Relaxed structures from a DFT study of randomly placed interstitial O atoms in Al3Nb (I4/mmm); D022 structure, 3.1 per 100 lattice sites

They can include metastable forms, forms that only their symmetry keeps from distorting, and reference structures, such as a clean host or a free molecule. Many lattices were held, and may come from another functional. Learned potentials proposed many of the starting structures, and made any amorphous part.

A periodic cell (144 Al, 48 Nb and 6 O atoms), relaxed in PBEsol with the lattice free:
198
Lattice="-7.6636 7.6622 -8.6697 3.8292 11.4928 8.6716 11.4978 3.8291 -8.6737" pbc="T T T"
Al 1.929 11.509 -15.164
Al 7.665 7.654 -12.959
Nb 1.902 9.582 -13.008
Nb 5.737 9.575 -12.996
Al 0.006 11.501 -12.991
Al 3.815 11.498 -12.974
Nb 5.747 13.409 -13.023
Nb -1.901 9.591 -12.828
Al 3.841 13.405 -10.88
Al 5.755 15.314 -10.867
Al 1.911 7.666 -10.818
Al 5.745 7.661 -10.84
Al -3.823 9.57 -10.838
Al -0.002 9.58 -10.814
Al 3.821 9.583 -10.834
Al 7.664 9.572 -10.828
Al -1.914 11.484 -10.835
Al 1.916 11.499 -10.835
Al 5.743 11.491 -10.83
Al 7.673 13.415 -10.817
Al 1.935 15.289 -10.842
Al 3.894 17.221 -10.835
Al 5.757 19.153 -10.839
Nb 3.843 15.316 -8.897
Nb -3.844 7.646 -8.847
Al 1.909 5.747 -8.662
Al 9.591 5.743 -8.68
Al 5.745 5.752 -8.714
Nb 7.66 7.65 -8.706
Nb -7.646 7.66 -8.654
Nb 3.825 7.665 -8.676
Al -1.915 9.568 -8.715
Al 1.911 9.575 -8.672
Al 5.748 9.576 -8.679
Al 9.585 9.576 -8.696
Nb 0.014 11.494 -8.66
Nb 3.834 11.498 -8.666
Nb 7.661 11.501 -8.697
Al 1.928 13.399 -8.717
Al 5.753 13.402 -8.699
Nb 0.006 15.32 -8.669
Al 5.772 17.237 -8.674
Nb 3.841 19.132 -8.662
Nb -0.008 7.649 -8.631
Nb -3.843 11.485 -8.644
Nb 7.653 15.313 -8.622
Nb 7.662 19.159 -8.634
O -3.817 7.666 -6.68
O 3.84 15.344 -6.73
Al 5.752 3.898 -6.578
Al 9.586 7.667 -6.559
Al 7.677 9.569 -6.563
Al 11.507 9.577 -6.56
Al -1.911 11.444 -6.575
Al 9.588 11.48 -6.553
Al 0.062 13.396 -6.586
Al 3.899 21.064 -6.553
Al -0.004 5.734 -6.486
Al 7.685 5.744 -6.527
Al 3.82 5.755 -6.512
Al 11.497 5.755 -6.522
Al 1.904 7.662 -6.495
Al 5.752 7.65 -6.54
Al 0.014 9.589 -6.495
Al 3.84 9.575 -6.509
Al 1.91 11.475 -6.505
Al 5.758 11.49 -6.531
Al 3.823 13.358 -6.457
Al 7.669 13.396 -6.518
Al 9.586 15.313 -6.472
Al -0.009 17.23 -6.491
Al 7.672 17.241 -6.486
Al 5.769 19.138 -6.489
Al 9.564 19.161 -6.484
Al 7.651 21.062 -6.502
Al -3.828 5.695 -6.415
Al -5.804 7.663 -6.423
Al -1.856 7.672 -6.427
Al -3.846 9.64 -6.413
Al 1.864 15.333 -6.423
Al 5.807 15.314 -6.427
Al 3.842 17.298 -6.404
O -1.906 13.421 -6.271
Nb 9.586 9.576 -4.566
Nb 5.747 5.73 -4.364
Nb 9.57 5.755 -4.36
Al 7.661 7.65 -4.402
Al 3.841 7.661 -4.356
Al 11.497 7.669 -4.377
Nb 1.92 9.569 -4.353
Nb 5.777 9.562 -4.364
Al 7.653 11.494 -4.407
Al 11.5 11.485 -4.37
Nb 1.886 13.417 -4.362
Nb 5.751 13.41 -4.358
Nb -1.923 17.207 -4.35
Al 0.007 3.839 -4.3
Al 3.831 3.832 -4.315
Nb -1.909 5.747 -4.323
Nb 1.924 5.748 -4.338
Al 0.01 7.668 -4.297
Nb -1.908 9.605 -4.33
Al -3.839 11.504 -4.265
Al 0.009 11.489 -4.291
Al 3.833 11.481 -4.326
Nb 9.579 13.38 -4.321
Al -3.836 15.31 -4.267
Al -0.009 15.33 -4.259
Al 7.674 15.316 -4.298
Al 11.487 15.314 -4.295
Nb 1.919 17.246 -4.349
Nb 5.752 17.241 -4.314
Nb 9.576 17.234 -4.319
Al 0.004 19.148 -4.277
Al 3.833 19.161 -4.262
Al 7.657 19.156 -4.313
Al -3.83 7.669 -4.226
Al 3.827 15.322 -4.228
Nb -1.918 13.405 -4.106
O 9.439 9.638 -2.401
Al 0.011 1.919 -2.159
Al -1.91 3.827 -2.165
Al 1.919 3.829 -2.172
Al 0.011 5.749 -2.172
Al 3.821 5.744 -2.19
Al 7.664 5.754 -2.202
Al 5.745 7.639 -2.213
Al -1.906 7.674 -2.153
Al 1.922 7.668 -2.184
Al 0.005 9.582 -2.16
Al 3.843 9.582 -2.202
Al 1.921 11.49 -2.191
Al 5.732 11.51 -2.218
Al 3.814 13.403 -2.187
Al 7.648 13.398 -2.192
Al 11.513 13.396 -2.181
Al 5.743 15.328 -2.157
Al 9.577 15.313 -2.169
Al 13.421 15.321 -2.153
Al -0.004 17.24 -2.164
Al 7.661 17.243 -2.165
Al 11.491 17.236 -2.167
Al -1.908 19.148 -2.168
Al 1.911 19.159 -2.157
Al 7.556 9.581 -2.126
Al -1.913 11.502 -2.113
Al 9.572 11.549 -2.131
Al -3.829 13.405 -2.11
Al -0.01 13.408 -2.117
Al -1.917 15.308 -2.113
Al 1.906 15.327 -2.144
Al -3.825 17.229 -2.142
Al 3.825 17.242 -2.137
Nb 3.824 11.496 -0.211
Al 5.746 5.74 -0.112
Al 5.727 13.416 -0.056
Al 1.92 1.915 -0.028
Nb 0.011 3.822 -0.033
Al 1.909 5.751 -0.036
Nb 0.009 7.675 -0.026
Nb 3.83 7.674 0.004
Al -1.911 9.584 0.012
Al 1.914 9.575 -0.036
Al 5.733 9.577 -0.025
Al 9.569 9.573 -0.001
Nb 0.024 11.489 0.049
Nb 7.624 11.501 0.014
Al -1.911 13.408 0.041
Al 1.904 13.415 -0.009
Al 9.575 13.415 -0.047
Al 13.425 13.404 -0.02
Nb 3.823 15.312 0.019
Nb 7.651 15.332 -0.006
Nb 11.507 15.322 -0.004
Al -1.92 17.232 0.003
Al 1.919 17.237 -0.004
Nb 0.006 15.347 0.052
O 3.807 11.476 1.958
Al 3.773 5.746 2.118
Al 5.752 7.704 2.1
Al 9.562 11.44 2.121
Al 7.589 13.421 2.09
Al 1.905 3.828 2.155
Al 1.902 7.668 2.154
Al 0 9.567 2.162
Al 1.854 11.496 2.249
Al 5.784 11.471 2.234
Al -0.004 13.43 2.196
Al 3.841 13.458 2.234
Al 1.915 15.323 2.18
Al 5.751 15.344 2.17
Al 3.819 9.508 2.253
O 9.582 13.418 2.34
Nb 1.926 5.758 4.315
Nb 1.91 9.565 4.35
Nb 5.759 13.414 4.304
Al 3.838 11.485 4.446
Nb 1.916 13.406 4.351

A periodic cell (144 Al, 48 Nb and 6 O atoms), relaxed in PBEsol with the lattice free:
198
Lattice="13.3905 -1.9229 -4.3258 -1.9134 5.7814 -12.9843 5.7389 13.472 4.3203" pbc="T T T"
Al 9.565 3.809 -15.21
Al 7.604 5.789 -15.211
Al 11.561 5.792 -15.218
Al 13.395 7.762 -15.104
O 9.587 5.8 -14.927
Al 11.467 11.574 -13.065
Al 7.659 3.835 -12.961
Al 11.468 3.816 -12.966
Nb 13.354 5.741 -12.951
Nb 1.925 5.779 -12.984
Nb 5.772 5.76 -12.992
Al 3.849 7.646 -12.986
Al 7.63 7.709 -12.975
Al 11.477 7.717 -12.978
Nb 5.681 9.617 -12.992
Nb 9.536 9.629 -13.016
Nb 13.399 9.656 -13.049
Al 15.311 11.59 -12.99
Nb 13.376 13.5 -13.014
Al 15.299 15.395 -13.029
Nb 9.563 5.764 -12.756
Al 13.418 7.71 -10.876
O 1.943 9.216 -10.945
Al 15.295 9.647 -10.862
Al 11.478 9.805 -10.925
Al 13.424 11.579 -10.865
Al 11.472 13.466 -10.858
Al 15.31 13.492 -10.869
Al 11.486 1.926 -10.819
Al 5.756 3.824 -10.806
Al 9.544 3.819 -10.77
Al 1.922 3.865 -10.803
Al -0.061 5.724 -10.811
Al 3.896 5.737 -10.812
Al 11.469 5.661 -10.82
Al 7.649 5.766 -10.78
Al 5.724 7.702 -10.815
Al 9.543 7.692 -10.831
Al 7.639 9.631 -10.818
Al 3.841 9.672 -10.772
Al 5.735 11.577 -10.832
Al 9.521 11.569 -10.841
Al 1.92 11.737 -10.829
Al 3.859 13.531 -10.836
Al 7.636 13.501 -10.837
Al 9.565 15.409 -10.832
Al 13.386 15.391 -10.832
Al 11.505 17.295 -10.821
Al 1.909 7.412 -10.711
O 11.507 7.963 -10.605
Nb 15.313 11.568 -8.871
Nb 0 3.839 -8.654
Nb 3.83 3.835 -8.655
Al 9.568 5.76 -8.669
Nb 15.281 7.742 -8.665
Al 1.919 9.626 -8.689
Al 5.736 9.631 -8.666
Al 13.395 9.655 -8.658
Nb 3.831 11.557 -8.702
Nb 7.629 11.593 -8.684
Nb 11.505 11.566 -8.676
Al 5.731 13.503 -8.671
Al 9.566 13.498 -8.734
Al 13.394 13.485 -8.703
Nb 3.837 15.43 -8.688
Nb 7.654 15.424 -8.663
Nb 11.486 15.397 -8.665
Nb 15.301 15.389 -8.662
Al 5.744 17.331 -8.67
Al 9.583 17.323 -8.661
Nb 3.822 19.238 -8.667
Al 9.568 1.935 -8.616
Nb 7.644 3.833 -8.629
Nb 11.498 3.837 -8.636
Al 1.913 5.743 -8.556
Al 5.755 5.763 -8.641
Al 13.392 5.788 -8.64
Nb 3.847 7.658 -8.623
Nb 7.658 7.716 -8.631
Al 9.55 9.666 -8.646
Nb 11.47 7.698 -8.451
O 15.289 11.558 -6.702
Al 9.563 11.735 -6.567
Al 9.571 0.01 -6.489
Al 3.824 1.912 -6.51
Al 7.652 1.926 -6.491
Al 11.503 1.939 -6.506
Al 1.922 3.829 -6.49
Al 5.736 3.834 -6.499
Al 9.569 3.855 -6.49
Al 13.409 3.865 -6.491
Al 0.017 5.751 -6.467
Al 3.836 5.77 -6.478
Al 7.63 5.757 -6.478
Al 11.496 5.751 -6.462
Al 15.278 5.845 -6.48
Al 9.565 7.587 -6.499
Al 1.912 7.704 -6.476
Al 5.742 7.699 -6.487
Al 13.36 7.707 -6.459
Al 3.825 9.638 -6.516
Al 7.613 9.635 -6.542
Al 11.479 9.604 -6.503
Al 5.745 11.566 -6.505
Al 3.826 13.487 -6.538
Al 7.611 13.5 -6.498
Al 11.509 13.502 -6.5
Al 5.735 15.418 -6.512
Al 9.561 15.388 -6.514
Al 13.391 15.394 -6.494
Al 3.817 17.305 -6.506
Al 15.286 9.585 -6.43
Al 13.312 11.548 -6.41
Al 15.302 13.528 -6.429
O 9.526 9.888 -6.301
Al 7.661 -0.007 -4.374
Al 11.495 0.006 -4.418
Nb 1.902 1.892 -4.362
Nb 5.761 1.884 -4.369
Al 3.832 3.843 -4.359
Al 7.647 3.844 -4.356
Al 11.491 3.856 -4.362
Al 3.823 7.743 -4.354
Al 3.826 11.556 -4.375
Al 3.825 15.405 -4.358
Nb 9.573 1.928 -4.329
Nb 13.447 1.919 -4.338
Al 0.011 3.845 -4.348
Nb 1.921 5.786 -4.309
Nb 5.733 5.785 -4.314
Nb 9.55 5.763 -4.313
Nb 13.394 5.783 -4.318
Al 7.651 7.71 -4.32
Al 11.458 7.706 -4.306
Al 15.284 7.725 -4.298
Nb 5.753 9.648 -4.348
Nb 13.365 9.645 -4.314
Nb 17.211 9.639 -4.338
Al 7.633 11.578 -4.293
Al 11.466 11.571 -4.255
Nb 5.713 13.482 -4.329
Nb 9.555 13.465 -4.345
Nb 13.389 13.483 -4.327
Nb 17.222 13.482 -4.332
Al 7.646 15.389 -4.344
Al 11.473 15.389 -4.332
Al 15.298 11.556 -4.24
Nb 9.552 9.629 -4.144
Al 3.841 1.639 -2.291
Al 5.822 -0.043 -2.176
Al 0.037 1.929 -2.183
Al 7.627 1.936 -2.167
Al 11.485 1.982 -2.239
Al 9.529 3.85 -2.173
Al 1.934 3.888 -2.23
Al 5.746 3.899 -2.23
Al 13.399 3.868 -2.185
Al 7.644 5.793 -2.163
Al 11.459 5.765 -2.18
Al 15.277 5.825 -2.182
Al 3.824 5.963 -2.181
Al 13.368 7.716 -2.165
Al 17.212 7.706 -2.176
Al 5.763 7.751 -2.165
Al 3.832 9.645 -2.181
Al 15.296 9.622 -2.157
Al 5.733 11.545 -2.172
Al 17.225 11.549 -2.173
Al 7.629 13.471 -2.17
Al 11.48 13.47 -2.171
Al 5.732 15.404 -2.181
Al 9.554 7.697 -2.141
Al 7.661 9.634 -2.139
Al 11.458 9.624 -2.131
Al 9.557 11.533 -2.142
Al 13.383 11.545 -2.146
Al 3.871 13.472 -2.112
O 3.86 3.444 -2.048
Al 9.568 13.442 -0.11
Al 1.92 1.873 -0.039
Nb 3.825 3.975 -0.004
Al 1.928 5.813 -0.014
Al 5.726 5.811 -0.006
Al 9.537 5.771 -0.015
Nb 7.638 7.708 0.009
Nb 11.47 7.692 0.005
Nb 3.825 7.775 -0.015
Al 9.563 9.628 0.003
Al 13.384 9.625 -0.008
Al 5.744 9.651 -0.012
Nb 11.49 11.549 0.013
Nb 15.311 11.548 -0.003
Nb 7.644 11.558 0.008
Al 5.736 13.471 0.007
Al 9.578 11.571 2.143
Al 7.603 13.433 2.148
Al 7.662 9.651 2.158
Al 5.728 11.532 2.15

A periodic cell (144 Al, 48 Nb and 6 O atoms), relaxed in PBEsol with the lattice free:
198
Lattice="-1.9144 -13.4076 -4.3337 13.4072 -1.9154 -4.3367 5.7427 -5.7455 12.9996" pbc="T T T"
Al 9.593 -15.397 -6.557
Al 11.578 -13.404 -6.584
Al 7.612 -13.416 -6.531
Al 9.579 -11.444 -6.522
Al 11.506 -9.562 -6.458
O 9.616 -13.431 -6.301
Nb 1.926 -13.402 -4.549
Nb 13.373 -13.395 -4.369
Al 3.832 -11.486 -4.354
Al 11.497 -3.84 -4.37
Al 7.648 -15.321 -4.302
Al 11.484 -15.33 -4.284
Nb 5.743 -13.404 -4.331
Al 7.65 -11.49 -4.29
Al 11.485 -11.487 -4.29
Nb 5.736 -9.583 -4.305
Nb 9.574 -9.596 -4.316
Nb 13.394 -9.581 -4.311
Al 7.651 -7.659 -4.302
Al 11.485 -7.663 -4.317
Nb 9.577 -5.744 -4.314
Nb 13.397 -5.744 -4.321
Nb 9.559 -13.404 -4.127
O 1.914 -13.406 -2.382
Al 11.483 -17.253 -2.216
Al 5.748 -15.34 -2.162
Al 13.4 -15.339 -2.208
Al 5.742 -11.473 -2.158
Al 13.403 -11.475 -2.178
Al -0.007 -9.553 -2.154
Al 3.839 -9.578 -2.159
Al 11.48 -9.573 -2.159
Al 9.574 -7.66 -2.159
Al 13.396 -7.661 -2.171
Al 7.65 -5.747 -2.155
Al 11.482 -5.734 -2.181
Al 13.42 -3.852 -2.182
Al 5.737 -3.84 -2.159
Al 9.562 -3.833 -2.16
Al 7.655 -1.936 -2.153
Al 9.564 -15.32 -2.141
Al -0.055 -13.43 -2.1
Al 3.891 -13.406 -2.108
Al 7.644 -13.408 -2.124
Al 11.469 -13.411 -2.148
Al 9.56 -11.494 -2.13
Al 1.904 -11.432 -2.122
Al 7.657 -9.57 -2.148
Al 1.923 -7.662 -2.113
Al 5.74 -7.656 -2.146
Al 3.822 -5.742 -2.122
Al 13.409 -17.249 -0.086
Al 13.399 -13.407 -0.137
Nb 15.306 -19.149 0.013
Al 9.577 -17.239 -0.042
Nb 11.507 -15.353 0.04
Nb 3.849 -15.338 -0.02
Nb 7.655 -15.336 0.018
Al 5.752 -13.408 0.025
Al 9.568 -13.416 -0.015
Nb 3.837 -11.476 -0.022
Nb 7.65 -11.482 0.022
Nb 11.494 -11.488 0.023
Al 1.909 -9.565 0.027
Al 5.748 -9.567 0.003
Al 9.57 -9.577 -0.006
Al 13.405 -9.565 -0.033
Nb 3.838 -7.663 0.033
Nb 7.66 -7.654 0.003
Nb 11.476 -7.666 -0.025
Al 1.919 -5.74 0.025
Al 5.742 -5.738 0.01
Al 9.579 -5.739 -0.007
Al 13.395 -5.749 -0.029
Nb 3.843 -3.803 0.029
Nb 7.662 -3.83 0.001
Nb 11.478 -3.803 -0.035
Al 1.919 -1.926 -0.035
Al 5.757 -1.913 -0.022
Nb 0.032 -0.012 -0.004
Al 1.913 -13.409 0.073
O 15.274 -15.223 1.968
Al 1.916 -15.339 2.132
Al 3.828 -13.415 2.137
Al 7.66 -13.415 2.146
Al 11.448 -13.407 2.114
Al 1.916 -11.491 2.126
Al 5.743 -11.489 2.141
Al 13.395 -11.438 2.097
Al 7.658 -9.563 2.149
Al 9.576 -7.653 2.148
Al 13.407 -7.668 2.111
Al 15.313 -5.758 2.111
Al 11.496 -5.748 2.12
Al 13.446 -19.161 2.204
Al 15.341 -17.287 2.214
Al 7.658 -17.23 2.151
Al 11.463 -17.197 2.243
Al 13.365 -15.385 2.153
Al 5.744 -15.335 2.154
Al 9.565 -15.338 2.171
Al 15.404 -13.319 2.155
Al 9.576 -11.479 2.154
Al 3.833 -9.564 2.157
Al 11.483 -9.569 2.154
Al 15.327 -9.58 2.162
Al 1.916 -7.652 2.172
Al 5.746 -7.647 2.164
Al 3.836 -5.734 2.178
Al 7.671 -5.743 2.161
Al 1.907 -3.836 2.16
Al 5.763 -3.83 2.164
Al 9.579 -3.837 2.162
Al 3.837 -1.976 2.23
O 13.506 -13.483 2.358
Nb 1.914 -13.42 4.122
Nb 13.409 -5.755 4.107
Al 3.824 -11.487 4.246
Al 7.655 -11.494 4.226
Al 15.342 -19.174 4.304
Nb 5.726 -17.236 4.303
Nb 9.574 -17.226 4.314
Nb 13.414 -17.226 4.332
Al 3.818 -15.329 4.299
Al 7.651 -15.33 4.297
Nb 5.721 -13.414 4.34
Nb 9.584 -13.41 4.323
Al 11.502 -11.486 4.311
Nb 1.915 -9.58 4.337
Nb 5.742 -9.569 4.325
Nb 9.58 -9.574 4.321
Nb 13.413 -9.572 4.329
Al 3.832 -7.659 4.319
Al 11.495 -7.669 4.286
Al 15.322 -7.667 4.289
Al 7.668 -7.65 4.291
Nb 1.922 -5.757 4.313
Nb 5.752 -5.747 4.331
Nb 9.6 -5.748 4.334
Al 7.67 -3.843 4.328
Nb 1.906 -1.926 4.291
Al 11.472 -19.157 4.404
Al 11.489 -15.311 4.402
Al 15.33 -11.479 4.386
Al 3.831 -3.841 4.357
Al 15.336 -15.305 4.454
Nb 13.404 -13.39 4.538
O 13.405 -5.749 6.276
Al 7.646 -13.461 6.441
Al 5.677 -11.48 6.413
Al 9.624 -11.497 6.429
Al 7.651 -9.527 6.421
Al 9.573 -19.154 6.472
Al 3.839 -17.258 6.475
Al 7.664 -17.232 6.45
Al 11.484 -17.221 6.526
Al 5.736 -15.34 6.483
Al 9.576 -15.307 6.512
Al 11.486 -13.409 6.547
Al 13.386 -11.481 6.536
Al 17.24 -11.496 6.516
Al 11.474 -9.571 6.501
Al 15.328 -9.586 6.5
Al 3.859 -9.528 6.502
Al 9.584 -7.684 6.487
Al 17.239 -7.678 6.48
Al 5.748 -7.645 6.492
Al 7.672 -5.757 6.487
Al 3.827 -5.744 6.487
Al 5.747 -3.844 6.488
Al 13.384 -15.305 6.563
Al 3.888 -13.419 6.577
Al 15.308 -13.392 6.551
Al 13.4 -7.732 6.558
Al 11.427 -5.757 6.557
O 7.664 -11.494 6.71
Al 5.759 -17.232 8.595
Nb 7.646 -7.691 8.629
Nb 11.488 -7.681 8.645
Al 5.741 -5.75 8.648
Nb 3.84 -15.317 8.663
Nb 7.66 -15.319 8.662
Al 5.753 -13.407 8.729
Al 9.572 -13.414 8.708
Nb 3.842 -11.481 8.654
Nb 11.454 -11.489 8.681
Al 5.74 -9.576 8.699
Al 9.567 -9.577 8.698
Al 13.395 -9.598 8.698
Nb 3.831 -7.657 8.665
Nb 15.319 -7.672 8.665
Al 9.557 -5.754 8.679
Nb 7.656 -11.501 8.881
Al 5.749 -7.668 10.824
Al 9.574 -7.66 10.805
Al 7.669 -5.756 10.788
Al 5.754 -11.488 10.88
Al 7.661 -9.586 10.865
